Relaxed point defects in AgAl15O24 (R3)

Each is one defect in a periodic cell, named by the atoms that it adds and removes. Nearby atoms may have rearranged, and its site needn't be the most stable one. Unless it was free, the lattice is the bulk crystal's, which may come from another functional.

One O vacancy (Ag2Al30O47, net moment 2 μB), relaxed in r2SCAN:
79
Lattice="4.8056 8.3236 0 4.8056 -8.3236 0 4.8056 2.7745 -8.7365" pbc="T T T"
Al 7.235 4.151 -8.484
Al 12.07 4.179 -8.504
Al 9.579 8.322 -8.496
Ag 9.335 0.502 -7.931
O 8.914 -4.088 -7.662
O 6.549 0.134 -7.682
O 11.278 2.691 -7.658
O 6.316 5.555 -7.666
O 8.756 9.747 -7.657
O 8.825 -1.653 -7.601
O 11.495 0.149 -7.596
O 6.584 2.589 -7.644
O 8.906 4.263 -7.637
O 11.084 5.538 -7.644
O 8.914 6.818 -7.64
Al 7.233 -1.415 -6.81
Al 4.817 2.791 -6.818
Al 7.215 6.941 -6.808
Al 9.766 2.958 -6.669
Al 9.603 -2.756 -6.333
Al 12.078 1.346 -6.324
Al 9.625 5.619 -6.309
Al 7.116 1.397 -6.235
O 8.055 -5.487 -5.559
O 8.005 -0.048 -5.554
O 5.649 4.082 -5.585
O 5.778 -1.362 -5.476
O 10.555 -1.369 -5.479
O 5.496 1.406 -5.533
O 10.351 1.517 -5.52
O 8.184 2.754 -5.524
O 7.969 5.678 -5.478
O 7.949 -2.647 -5.42
O 10.353 4.121 -5.42
O 7.973 8.203 -5.416
Al 7.199 -4.12 -4.574
Al 4.799 -0.053 -4.567
Al 9.632 0.004 -4.623
Al 7.258 4.195 -4.618
Al 7.195 -1.407 -4.097
Ag 4.799 2.783 -4.054
Al 7.227 6.936 -4.119
Al 9.622 2.795 -4.049
O 6.506 -5.462 -3.321
O 6.444 -2.859 -3.263
O 4.086 -1.315 -3.276
O 8.862 -1.231 -3.298
O 6.3 0.036 -3.327
O 8.904 1.282 -3.281
O 6.693 2.899 -3.255
O 8.705 4.188 -3.297
O 6.434 5.429 -3.333
O 6.269 8.315 -3.271
O 3.981 1.092 -3.192
O 3.757 4.329 -3.212
Al 2.36 1.387 -2.405
Al 7.235 1.367 -2.405
Al 4.801 5.599 -2.434
Al 4.816 -2.774 -2.273
Al 7.199 -4.142 -1.899
Al 4.805 -0.008 -1.913
Al 9.59 0.034 -1.948
Al 7.228 4.155 -1.938
O 5.566 -4.114 -1.194
O 3.228 -2.73 -1.201
O 5.761 -6.953 -1.082
O 8.146 -2.761 -1.065
O 5.58 -1.423 -1.138
O 7.943 0.116 -1.101
O 5.75 1.411 -1.124
O 3.166 2.64 -1.102
O 7.97 2.66 -1.075
O 5.539 4.282 -1.111
O 5.479 6.836 -1.134
O 3.159 0.058 -1.007
Al 2.287 -1.429 -0.395
Al 4.834 2.773 -0.261
Al 4.833 -5.441 -0.235
Al 7.17 -1.415 -0.242
